Relaxed structures from a DFT study of these cases:
- a regular C-C bond near the interface of SiO2 on the polar faces of 4H-SiC (model 4)
- a regular C-C bond with added H near the interface of SiO2 on the polar faces of 4H-SiC (model 4)

They can include metastable forms and reference structures, such as a clean host or a free molecule. Learned potentials proposed many of the starting structures, and made any amorphous part.

A periodic cell (C92H9O62Si118, net moment 1 μB), relaxed in r2SCAN:
281
Lattice="11.0972 0 0 -0.4268 11.089 0 -0.2095 -0.4619 25.8273" pbc="T T T"
C 8.885 4.119 0.644
C 10.214 9.212 0.553
C 1.645 0.391 0.709
C 9.738 1.121 0.717
C 6.712 1.916 0.688
C 0.762 3.327 0.71
C 7.175 9.962 0.68
C 4.18 10.664 0.74
C 3.768 2.573 0.828
C 5.921 4.715 0.81
C 2.946 5.532 0.777
C -0.043 6.277 0.76
C 8.046 7.03 0.787
C 5.07 7.735 0.824
C 2.182 8.559 0.764
Si 6.315 0.151 1.255
Si 0.351 1.606 1.343
Si 8.451 2.37 1.297
Si 10.594 4.567 1.341
Si 1.68 6.786 1.304
Si 9.77 7.518 1.307
Si 0.805 9.746 1.31
Si 8.92 10.457 1.254
Si 3.349 0.84 1.375
Si 2.479 3.816 1.355
Si 7.628 5.303 1.371
Si 4.644 6.005 1.362
Si 6.77 8.237 1.379
Si 5.445 3.055 1.516
Si 3.842 8.97 1.513
C 6.349 0.128 3.195
C 0.365 1.598 3.233
C 8.471 2.349 3.21
C 10.604 4.557 3.235
C 1.663 6.79 3.22
C 9.766 7.523 3.215
C 0.797 9.725 3.215
C 8.912 10.46 3.179
C 3.356 0.847 3.265
C 5.477 3.06 3.349
C 2.491 3.813 3.255
C 7.625 5.294 3.261
C 4.656 6.018 3.264
C 6.776 8.256 3.263
C 3.81 8.987 3.347
Si 9.751 1.104 3.837
Si -0.052 6.291 3.846
Si 10.185 9.238 3.847
Si 7.202 9.985 3.844
Si 1.644 0.363 3.867
Si 6.78 1.833 3.884
Si 3.76 2.574 3.912
Si 0.785 3.324 3.87
Si 8.904 4.062 3.871
Si 5.925 4.799 3.911
Si 2.933 5.542 3.866
Si 8.063 7.025 3.87
Si 5.085 7.743 3.914
Si 2.077 8.498 3.884
Si 4.229 10.727 3.895
C 9.752 1.103 5.736
C -0.057 6.284 5.741
C 10.184 9.243 5.74
C 7.198 9.985 5.744
C 1.647 0.366 5.757
C 6.779 1.838 5.773
C 3.776 2.578 5.786
C 0.788 3.32 5.756
C 8.906 4.057 5.758
C 5.925 4.801 5.785
C 2.93 5.542 5.755
C 8.056 7.021 5.758
C 5.073 7.756 5.787
C 2.072 8.502 5.766
C 4.223 10.726 5.778
Si 8.055 0.609 6.398
Si 5.069 1.353 6.418
Si 2.069 2.095 6.401
Si 10.181 2.824 6.392
Si 7.206 3.565 6.406
Si 4.21 4.307 6.397
Si 1.22 5.047 6.378
Si 9.334 5.784 6.383
Si 6.348 6.527 6.407
Si 3.357 7.265 6.396
Si 0.364 8.009 6.385
Si 8.476 8.752 6.379
Si 5.498 9.489 6.407
Si 2.508 10.229 6.395
Si 10.607 10.967 6.378
C -0.06 -0.115 8.271
C 8.053 0.609 8.293
C 5.072 1.35 8.316
C 2.077 2.105 8.293
C 10.18 2.821 8.295
C 7.207 3.566 8.302
C 4.216 4.303 8.281
C 1.22 5.045 8.265
C 9.328 5.784 8.275
C 6.336 6.53 8.288
C 3.355 7.261 8.287
C 0.362 8.01 8.28
C 8.47 8.754 8.272
C 5.493 9.491 8.311
C 2.508 10.229 8.288
Si 1.651 0.38 8.895
Si 9.751 1.095 8.93
Si 6.784 1.842 8.935
Si 3.792 2.586 8.925
Si 0.786 3.332 8.917
Si 8.914 4.062 8.929
Si 5.92 4.801 8.907
Si 2.93 5.524 8.894
Si -0.058 6.272 8.888
Si 8.042 7.024 8.887
Si 5.056 7.764 8.925
Si 2.079 8.499 8.901
Si 10.176 9.255 8.889
Si 7.203 9.983 8.936
Si 4.208 10.715 8.95
C 1.653 0.391 10.764
C 9.743 1.087 10.833
C 6.795 1.842 10.822
C 3.81 2.585 10.819
C 0.779 3.334 10.811
C 8.919 4.07 10.833
C 5.921 4.805 10.782
C 2.93 5.503 10.769
C -0.053 6.273 10.763
C 8.037 7.029 10.753
C 5.048 7.765 10.822
C 2.077 8.493 10.781
C 10.178 9.261 10.765
C 7.198 9.986 10.84
C 4.201 10.713 10.866
Si 9.76 7.521 11.326
Si 0.353 1.599 11.412
Si 5.531 3.083 11.446
Si 2.502 3.772 11.434
Si 7.622 5.311 11.409
Si 4.623 6.022 11.405
Si 1.664 6.745 11.371
Si 6.768 8.258 11.433
Si 0.798 9.751 11.359
Si 6.346 0.134 11.488
Si 3.345 0.885 11.453
Si 8.497 2.346 11.484
Si 10.618 4.586 11.491
Si 3.754 8.98 11.494
Si 8.904 10.446 11.511
C 9.761 7.52 13.142
C 1.705 6.678 13.218
C 0.811 9.761 13.2
C 0.328 1.589 13.27
C 5.696 3.13 13.317
C 2.492 3.637 13.341
C 7.625 5.344 13.288
C 4.604 6.013 13.279
C 6.77 8.252 13.326
C 6.339 0.155 13.391
C 3.278 0.979 13.373
C 8.539 2.361 13.406
C 10.614 4.627 13.496
C 3.728 8.991 13.473
C 8.902 10.408 13.539
H 4.696 2.844 13.721
Si 8.122 7.051 13.825
Si 1.588 0.356 13.88
Si 5.923 4.851 13.893
Si 2.931 5.422 13.897
Si -0.002 6.48 13.941
Si 5.076 7.712 13.941
Si 1.894 8.416 13.944
Si 10.332 9.094 13.949
Si 9.78 1.089 13.999
Si 6.855 1.874 14.012
C 3.167 2.399 13.961
Si 0.75 3.286 13.975
Si 8.865 4.138 14.017
Si 4.166 10.785 13.996
Si 7.115 9.947 14.064
H 3.309 2.457 15.038
C 0.367 8.01 15.167
O 8.439 7.007 15.442
O 1.433 0.418 15.529
O 5.706 4.929 15.521
O 2.833 5.386 15.527
O 10.008 1.167 15.643
O 6.983 1.915 15.648
O 0.771 3.02 15.619
O 8.597 4.371 15.643
O 5.349 7.515 15.559
O 4.229 10.71 15.638
O 6.739 9.869 15.692
Si 0.411 1.522 16.186
H 0.37 8.058 16.248
Si 8.458 5.766 16.493
Si 5.617 6.221 16.517
Si 5.434 10.229 16.624
Si 2.902 5.484 17.134
Si 6.741 1.855 17.24
O 7.052 6.052 17.311
O 9.789 5.745 17.398
O 1.45 6.102 17.534
O 4.311 6.254 17.484
O 6.251 0.368 17.589
O 5.532 2.877 17.56
O 0.537 1.458 17.772
O 4.852 9.198 17.756
O 3.19 4.099 17.921
O 8.025 2.038 18.227
Si -0.02 6.209 18.236
O -0.351 7.763 18.58
Si 4.482 3.426 18.652
Si 0.235 0.876 19.243
O 10.495 10.383 19.156
Si 4.58 9.605 19.316
O 3.937 -0.281 19.479
O 3.783 2.264 19.483
O 0.051 5.235 19.551
Si -0.016 8.951 19.625
O 5.402 4.311 19.675
O 10.118 1.777 19.843
Si 8.499 1.974 19.793
O 1.587 9.005 19.755
O 5.969 9.969 19.998
O 1.594 0.945 20.12
Si 3.213 0.964 20.199
O 2.252 6.463 20.231
O 4.031 8.348 20.187
O 7.926 3.381 20.405
Si 2.53 8.016 20.622
O 7.937 0.761 20.726
Si 1.088 5.448 20.758
Si 6.44 3.889 20.861
O 8.269 9.284 20.941
O -0.511 8.483 21.098
Si 7.066 10.339 21.081
O 1.818 4.15 21.403
O 5.803 2.597 21.592
O 8.573 6.751 21.723
O 3.644 1.083 21.768
Si 9.158 8.259 21.802
O 6.538 5.141 21.877
O 0.397 6.17 22.034
O 2.146 8.21 22.201
Si 4.574 2.161 22.524
O 6.548 10.069 22.598
Si 7.488 6.106 22.749
Si 2.449 4.371 22.902
O 3.793 3.512 22.959
Si 1.391 7.022 23.028
O 2.618 5.953 23.3
O 6.635 7.377 23.377
O 9.187 8.561 23.409
Si 6.246 8.946 23.733
O 5.208 1.538 23.888
O 8.239 5.175 23.888
O 4.639 9.032 23.949
O 7.655 2.549 24.047
O 2.97 -0.344 24.142
O 0.996 1.434 24.108
O 10.122 3.254 24.092
O 1.473 3.93 24.086
O -0.019 10.061 24.073
O 0.333 7.467 24.172
Si 10.377 8.68 24.515
Si 8.653 3.732 24.577
Si 1.473 0.005 24.68
Si 0.474 2.847 24.692
Si 6.274 2.276 24.862
Si 3.466 9.626 24.876
O 7.039 9.468 25.051
O 5.743 3.837 25.218
O 2.453 8.33 25.201
H 9.535 0.671 25.444
H 2.773 5.08 25.514
H -0.255 5.798 25.492
H 7.797 6.569 25.524
H 3.624 2.124 25.562
H 4.8 7.278 25.559

A periodic cell (C92H9O62Si118, net moment 1 μB), relaxed in r2SCAN:
281
Lattice="11.0972 0 0 -0.4268 11.089 0 -0.2095 -0.4619 25.8273" pbc="T T T"
C 8.884 4.115 0.643
C 10.211 9.21 0.554
C 1.644 0.388 0.708
C 9.737 1.118 0.717
C 6.711 1.912 0.685
C 0.762 3.325 0.709
C 7.175 9.959 0.685
C 4.18 10.661 0.738
C 3.768 2.569 0.827
C 5.921 4.71 0.809
C 2.946 5.528 0.776
C -0.044 6.274 0.759
C 8.045 7.026 0.788
C 5.071 7.731 0.823
C 2.182 8.555 0.761
Si 6.314 0.147 1.255
Si 0.35 1.603 1.343
Si 8.45 2.367 1.296
Si 10.593 4.564 1.34
Si 1.68 6.782 1.303
Si 9.769 7.515 1.307
Si 0.803 9.742 1.308
Si 8.919 10.455 1.258
Si 3.348 0.836 1.374
Si 2.479 3.812 1.354
Si 7.628 5.299 1.372
Si 4.645 6.001 1.361
Si 6.771 8.233 1.381
Si 5.445 3.051 1.515
Si 3.842 8.966 1.511
C 6.35 0.124 3.194
C 0.364 1.594 3.233
C 8.471 2.345 3.211
C 10.604 4.552 3.235
C 1.664 6.785 3.218
C 9.766 7.519 3.215
C 0.797 9.721 3.212
C 8.914 10.458 3.182
C 3.355 0.842 3.264
C 5.478 3.055 3.349
C 2.491 3.807 3.255
C 7.626 5.289 3.262
C 4.657 6.012 3.263
C 6.778 8.252 3.264
C 3.811 8.982 3.345
Si 9.751 1.101 3.84
Si -0.051 6.286 3.846
Si 10.185 9.234 3.846
Si 7.204 9.982 3.845
Si 1.643 0.358 3.865
Si 6.78 1.828 3.886
Si 3.76 2.568 3.911
Si 0.784 3.32 3.87
Si 8.905 4.056 3.873
Si 5.926 4.793 3.911
Si 2.934 5.536 3.865
Si 8.064 7.02 3.87
Si 5.087 7.738 3.911
Si 2.077 8.493 3.88
Si 4.23 10.723 3.893
C 9.752 1.101 5.742
C -0.056 6.278 5.74
C 10.184 9.238 5.739
C 7.203 9.983 5.744
C 1.646 0.361 5.754
C 6.78 1.833 5.776
C 3.776 2.572 5.785
C 0.789 3.316 5.756
C 8.908 4.051 5.763
C 5.927 4.793 5.786
C 2.933 5.536 5.753
C 8.058 7.015 5.758
C 5.077 7.749 5.782
C 2.073 8.497 5.761
C 4.225 10.72 5.774
Si 8.056 0.607 6.406
Si 5.071 1.348 6.417
Si 2.068 2.09 6.4
Si 10.185 2.82 6.4
Si 7.207 3.558 6.412
Si 4.212 4.299 6.397
Si 1.222 5.042 6.377
Si 9.336 5.779 6.384
Si 6.35 6.518 6.405
Si 3.36 7.261 6.388
Si 0.364 8.004 6.382
Si 8.476 8.746 6.379
Si 5.503 9.483 6.4
Si 2.509 10.224 6.388
Si 10.606 10.962 6.379
C -0.065 -0.121 8.272
C 8.053 0.611 8.308
C 5.073 1.343 8.315
C 2.074 2.097 8.289
C 10.189 2.82 8.309
C 7.21 3.56 8.311
C 4.217 4.291 8.283
C 1.225 5.042 8.265
C 9.33 5.777 8.277
C 6.338 6.518 8.287
C 3.361 7.26 8.274
C 0.362 8.005 8.276
C 8.47 8.746 8.272
C 5.503 9.482 8.296
C 2.51 10.225 8.277
Si 1.649 0.37 8.889
Si 9.754 1.094 8.944
Si 3.786 2.57 8.924
Si 0.799 3.331 8.928
Si 8.92 4.057 8.939
Si 5.919 4.79 8.913
Si 2.938 5.526 8.883
Si -0.057 6.266 8.886
Si 8.042 7.014 8.888
Si 5.065 7.759 8.912
Si 2.082 8.496 8.887
Si 10.174 9.247 8.889
Si 7.206 9.978 8.937
Si 4.217 10.7 8.932
Si 6.777 1.842 8.953
C 2.946 5.517 10.749
C 1.647 0.373 10.752
C 3.786 2.549 10.816
C 0.806 3.341 10.835
C 8.927 4.063 10.846
C 5.915 4.788 10.794
C -0.053 6.264 10.76
C 8.035 7.015 10.756
C 5.064 7.762 10.803
C 2.08 8.491 10.762
C 10.171 9.249 10.764
C 7.206 9.985 10.842
C 4.218 10.684 10.829
C 9.749 1.094 10.853
C 6.773 1.849 10.86
Si 1.665 6.751 11.348
Si 9.757 7.508 11.328
Si 0.792 9.736 11.348
Si 3.349 0.813 11.436
Si 0.374 1.6 11.421
Si 2.542 3.8 11.435
Si 7.62 5.294 11.415
Si 4.636 6.033 11.394
Si 6.777 8.256 11.431
Si 6.341 0.118 11.49
Si 8.482 2.347 11.501
Si 5.466 3.075 11.464
Si 10.634 4.578 11.505
Si 3.763 8.956 11.474
Si 8.911 10.447 11.519
C 9.748 7.495 13.144
C 1.68 6.728 13.186
C 0.777 9.736 13.184
C 3.303 0.646 13.307
C 0.37 1.604 13.28
C 2.664 3.799 13.342
C 7.615 5.308 13.297
C 4.629 6.045 13.265
C 6.787 8.258 13.326
C 6.319 0.125 13.395
C 8.453 2.366 13.424
C 5.363 3.135 13.385
C 3.742 8.897 13.444
C 10.674 4.593 13.517
C 8.916 10.422 13.556
H 3.556 1.649 13.723
Si 8.113 7.032 13.826
Si 1.595 0.304 13.87
Si 5.89 4.853 13.903
Si 2.936 5.567 13.882
Si 0.002 6.472 13.941
Si 5.105 7.701 13.933
Si 1.879 8.423 13.929
Si 9.778 1.124 14.011
Si 6.71 1.877 14.027
C 3.936 3.196 13.972
Si 0.907 3.282 13.982
Si 8.88 4.12 14.035
Si 10.32 9.074 13.95
Si 4.179 10.624 13.974
Si 7.134 9.954 14.075
H 3.886 3.071 15.051
C 0.368 8.003 15.166
O 8.432 6.999 15.442
O 1.442 0.373 15.52
O 5.724 4.955 15.534
O 2.827 5.543 15.516
O 10.047 1.255 15.644
O 0.955 2.989 15.619
O 5.373 7.531 15.56
O 4.226 10.584 15.618
O 6.909 1.931 15.652
O 8.613 4.368 15.659
O 6.77 9.877 15.708
Si 0.477 1.52 16.178
H 0.371 8.053 16.247
Si 8.467 5.767 16.502
Si 5.637 6.246 16.532
Si 5.438 10.188 16.625
Si 2.91 5.551 17.127
Si 6.691 1.849 17.247
O 7.068 6.061 17.33
O 9.805 5.761 17.397
O 4.332 6.289 17.499
O 6.187 0.364 17.569
O 5.501 2.884 17.576
O 1.459 6.153 17.553
O 0.584 1.45 17.765
O 4.884 9.175 17.789
O 3.185 4.143 17.882
O 7.983 2.009 18.225
Si -0.015 6.238 18.244
O -0.363 7.787 18.591
Si 4.447 3.457 18.652
Si 0.233 0.891 19.234
O 10.481 10.401 19.16
Si 4.574 9.64 19.326
O 3.918 -0.248 19.443
O 3.724 2.309 19.482
O 0.059 5.259 19.553
Si -0.026 8.973 19.636
O 5.375 4.332 19.678
O 10.112 1.81 19.796
Si 8.49 1.98 19.781
O 1.576 9.027 19.773
O 5.942 10.051 20.025
O 1.575 0.953 20.139
Si 3.195 0.984 20.19
O 2.262 6.489 20.244
O 4.026 8.397 20.219
O 7.909 3.391 20.378
Si 2.526 8.044 20.641
O 7.979 0.772 20.751
Si 6.428 3.899 20.849
Si 1.095 5.471 20.761
O 8.234 9.266 20.935
O 10.572 8.508 21.107
Si 7.067 10.36 21.097
O 1.82 4.168 21.401
O 5.799 2.6 21.576
O 8.578 6.748 21.727
O 3.647 1.086 21.755
Si 9.145 8.263 21.803
O 6.536 5.144 21.873
O 0.398 6.188 22.036
O 2.139 8.227 22.22
Si 4.574 2.166 22.514
O 6.559 10.085 22.616
Si 7.488 6.105 22.748
Si 2.45 4.378 22.901
O 3.793 3.517 22.952
Si 1.389 7.032 23.04
O 2.614 5.959 23.307
O 6.635 7.38 23.372
O 9.177 8.568 23.41
Si 6.249 8.948 23.736
O 5.208 1.542 23.878
O 8.235 5.173 23.888
O 4.641 9.033 23.947
O 7.655 2.546 24.046
O 2.969 -0.346 24.141
O 0.997 1.433 24.107
O 10.122 3.254 24.091
O 1.473 3.928 24.081
O -0.023 10.061 24.074
O 0.323 7.468 24.18
Si 10.368 8.683 24.516
Si 8.652 3.729 24.577
Si 1.472 0.004 24.679
Si 0.474 2.846 24.69
Si 6.273 2.273 24.859
Si 3.466 9.624 24.873
O 7.041 9.46 25.057
O 5.743 3.834 25.217
O 2.453 8.326 25.198
H 9.533 0.666 25.444
H 2.774 5.076 25.513
H -0.257 5.794 25.492
H 7.796 6.564 25.525
H 3.624 2.12 25.561
H 4.803 7.275 25.558

A periodic cell (C92H9O62Si118, charge +1), relaxed in r2SCAN:
281
Lattice="11.0972 0 0 -0.4268 11.089 0 -0.2095 -0.4619 25.8273" pbc="T T T"
C 8.884 4.12 0.644
C 10.213 9.212 0.554
C 1.644 0.392 0.709
C 9.737 1.122 0.717
C 6.713 1.917 0.69
C 0.761 3.328 0.71
C 7.174 9.963 0.678
C 4.179 10.665 0.741
C 3.768 2.574 0.829
C 5.92 4.715 0.809
C 2.945 5.533 0.778
C -0.044 6.278 0.761
C 8.045 7.031 0.788
C 5.069 7.736 0.824
C 2.181 8.56 0.764
Si 6.314 0.151 1.251
Si 0.35 1.607 1.34
Si 8.45 2.372 1.294
Si 10.593 4.568 1.338
Si 1.679 6.787 1.301
Si 9.768 7.519 1.305
Si 0.803 9.746 1.308
Si 8.918 10.457 1.25
Si 3.347 0.841 1.372
Si 2.477 3.816 1.352
Si 7.627 5.304 1.368
Si 4.643 6.006 1.359
Si 6.769 8.238 1.375
Si 5.444 3.056 1.513
Si 3.84 8.971 1.511
C 6.348 0.129 3.195
C 0.363 1.599 3.233
C 8.47 2.35 3.211
C 10.603 4.558 3.236
C 1.662 6.791 3.22
C 9.764 7.524 3.216
C 0.795 9.726 3.216
C 8.911 10.461 3.179
C 3.354 0.847 3.266
C 5.476 3.061 3.35
C 2.49 3.814 3.255
C 7.624 5.295 3.262
C 4.655 6.019 3.265
C 6.774 8.257 3.264
C 3.809 8.987 3.348
Si 9.749 1.104 3.832
Si -0.053 6.292 3.842
Si 10.183 9.239 3.842
Si 7.2 9.986 3.84
Si 1.642 0.363 3.861
Si 6.779 1.834 3.879
Si 3.759 2.575 3.906
Si 0.783 3.325 3.864
Si 8.903 4.063 3.866
Si 5.924 4.8 3.906
Si 2.931 5.543 3.861
Si 8.061 7.026 3.866
Si 5.084 7.744 3.91
Si 2.075 8.499 3.879
Si 4.228 10.728 3.89
C 9.749 1.104 5.737
C -0.058 6.285 5.742
C 10.181 9.243 5.741
C 7.197 9.986 5.745
C 1.645 0.367 5.757
C 6.778 1.839 5.774
C 3.775 2.58 5.786
C 0.786 3.321 5.756
C 8.904 4.058 5.759
C 5.924 4.802 5.786
C 2.929 5.543 5.755
C 8.054 7.022 5.76
C 5.071 7.757 5.789
C 2.071 8.502 5.768
C 4.221 10.726 5.778
Si 8.053 0.61 6.392
Si 5.069 1.354 6.409
Si 2.067 2.096 6.392
Si 10.178 2.824 6.385
Si 7.204 3.566 6.401
Si 4.209 4.31 6.389
Si 1.218 5.049 6.371
Si 9.333 5.786 6.378
Si 6.347 6.528 6.403
Si 3.355 7.266 6.391
Si 0.362 8.01 6.38
Si 8.474 8.753 6.375
Si 5.496 9.49 6.402
Si 2.506 10.229 6.388
Si 10.604 10.968 6.371
C -0.064 -0.114 8.27
C 8.05 0.61 8.295
C 5.072 1.35 8.314
C 2.075 2.106 8.29
C 10.177 2.822 8.294
C 7.205 3.568 8.304
C 4.215 4.306 8.279
C 1.218 5.046 8.265
C 9.327 5.786 8.277
C 6.335 6.532 8.292
C 3.353 7.262 8.289
C 0.36 8.012 8.282
C 8.468 8.755 8.275
C 5.49 9.491 8.314
C 2.506 10.23 8.289
Si 1.646 0.38 8.88
Si 9.747 1.096 8.921
Si 6.783 1.844 8.929
Si 3.793 2.588 8.902
Si 0.782 3.332 8.901
Si 8.914 4.064 8.921
Si 5.919 4.803 8.902
Si 2.928 5.525 8.885
Si -0.059 6.274 8.882
Si 8.041 7.025 8.883
Si 5.055 7.765 8.921
Si 2.076 8.499 8.895
Si 10.173 9.256 8.884
Si 7.2 9.984 8.931
Si 4.206 10.716 8.94
C 1.643 0.391 10.758
C 9.738 1.088 10.833
C 6.79 1.846 10.829
C 3.809 2.586 10.804
C 0.773 3.332 10.806
C 8.92 4.071 10.835
C 5.92 4.805 10.788
C 2.929 5.502 10.772
C -0.052 6.275 10.765
C 8.037 7.031 10.756
C 5.045 7.767 10.827
C 2.076 8.493 10.785
C 10.176 9.262 10.769
C 7.193 9.988 10.844
C 4.196 10.717 10.872
Si 9.759 7.522 11.325
Si 0.797 9.75 11.35
Si 3.331 0.889 11.411
Si 0.344 1.599 11.398
Si 5.524 3.084 11.436
Si 2.495 3.767 11.392
Si 7.625 5.313 11.404
Si 4.623 6.024 11.402
Si 1.663 6.746 11.371
Si 6.767 8.258 11.432
Si 6.343 0.136 11.485
Si 8.495 2.349 11.479
Si 10.618 4.589 11.479
Si 3.752 8.981 11.492
Si 8.9 10.447 11.507
C 9.769 7.525 13.145
C 1.71 6.678 13.225
C 0.829 9.774 13.199
C 0.321 1.593 13.266
C 5.692 3.133 13.332
C 2.532 3.606 13.316
C 7.635 5.343 13.287
C 4.602 6.008 13.281
C 6.769 8.25 13.329
C 6.327 0.16 13.394
C 3.29 1.035 13.354
C 8.537 2.365 13.408
C 10.637 4.628 13.497
C 3.726 8.995 13.482
C 8.898 10.41 13.546
H 4.736 2.875 13.809
Si 8.126 7.055 13.831
Si 1.553 0.359 13.886
C 3.179 2.405 13.891
Si 5.935 4.866 13.904
Si 2.934 5.438 13.916
Si 5.079 7.712 13.949
Si 9.77 1.089 14.006
Si 6.864 1.868 14.029
Si 0.727 3.271 13.988
Si 8.871 4.137 14.025
Si 0.004 6.49 13.951
Si 1.901 8.418 13.955
Si 10.332 9.1 13.957
Si 4.176 10.772 14.019
Si 7.109 9.943 14.073
H 3.371 2.481 14.968
C 0.374 8.021 15.171
O 8.444 7.005 15.445
O 1.449 0.429 15.528
O 5.706 4.928 15.525
O 2.83 5.347 15.533
O 10.02 1.177 15.644
O 0.809 3.005 15.62
O 8.602 4.372 15.644
O 5.35 7.509 15.562
O 6.988 1.913 15.657
O 6.723 9.868 15.694
O 4.222 10.728 15.652
Si 0.417 1.518 16.21
H 0.375 8.069 16.253
Si 8.462 5.767 16.504
Si 5.617 6.219 16.529
Si 5.428 10.232 16.645
Si 2.897 5.474 17.15
Si 6.744 1.859 17.256
O 7.054 6.051 17.314
O 9.795 5.74 17.397
O 1.443 6.093 17.524
O 4.303 6.253 17.48
O 6.257 0.37 17.598
O 5.524 2.874 17.551
O 0.545 1.453 17.785
O 4.841 9.195 17.758
O 3.191 4.089 17.927
O 8.03 2.049 18.23
Si -0.019 6.206 18.249
O -0.347 7.762 18.574
Si 4.483 3.416 18.663
O 10.499 10.377 19.156
Si 0.236 0.867 19.263
Si 4.582 9.592 19.33
O 3.945 -0.29 19.493
O 3.784 2.248 19.478
O 0.051 5.227 19.554
Si -0.013 8.945 19.63
O 5.408 4.303 19.673
O 10.118 1.771 19.847
Si 8.499 1.975 19.803
O 1.59 9.001 19.754
O 5.985 9.942 19.987
O 1.598 0.936 20.13
Si 3.217 0.954 20.212
O 2.244 6.458 20.224
O 4.032 8.332 20.19
O 7.929 3.382 20.411
Si 2.527 8.008 20.626
O 7.924 0.759 20.717
Si 1.087 5.441 20.767
Si 6.442 3.887 20.87
O 8.286 9.296 20.945
O -0.508 8.468 21.096
Si 7.069 10.333 21.081
O 1.824 4.144 21.405
O 5.802 2.592 21.591
O 8.564 6.753 21.718
O 3.647 1.08 21.776
Si 9.16 8.256 21.804
O 6.533 5.141 21.88
O 0.397 6.162 22.04
O 2.142 8.204 22.202
Si 4.578 2.159 22.531
O 6.543 10.064 22.592
Si 7.485 6.108 22.751
Si 2.454 4.368 22.906
O 3.799 3.511 22.963
Si 1.391 7.016 23.034
O 2.621 5.95 23.301
O 6.631 7.377 23.38
O 9.188 8.554 23.41
Si 6.242 8.945 23.732
O 5.212 1.534 23.892
O 8.237 5.178 23.888
O 4.636 9.032 23.948
O 7.656 2.55 24.047
O 2.969 -0.342 24.142
O 0.989 1.432 24.107
O 10.123 3.26 24.091
O 1.478 3.926 24.089
O -0.018 10.057 24.072
O 0.333 7.463 24.177
Si 10.378 8.677 24.516
Si 8.654 3.734 24.575
Si 1.471 0.005 24.678
Si 0.473 2.847 24.69
Si 6.277 2.276 24.863
Si 3.465 9.628 24.875
O 7.036 9.472 25.049
O 5.744 3.836 25.219
O 2.452 8.331 25.203
H 9.534 0.672 25.444
H 2.772 5.081 25.514
H -0.257 5.798 25.493
H 7.797 6.569 25.524
H 3.624 2.124 25.562
H 4.798 7.28 25.559
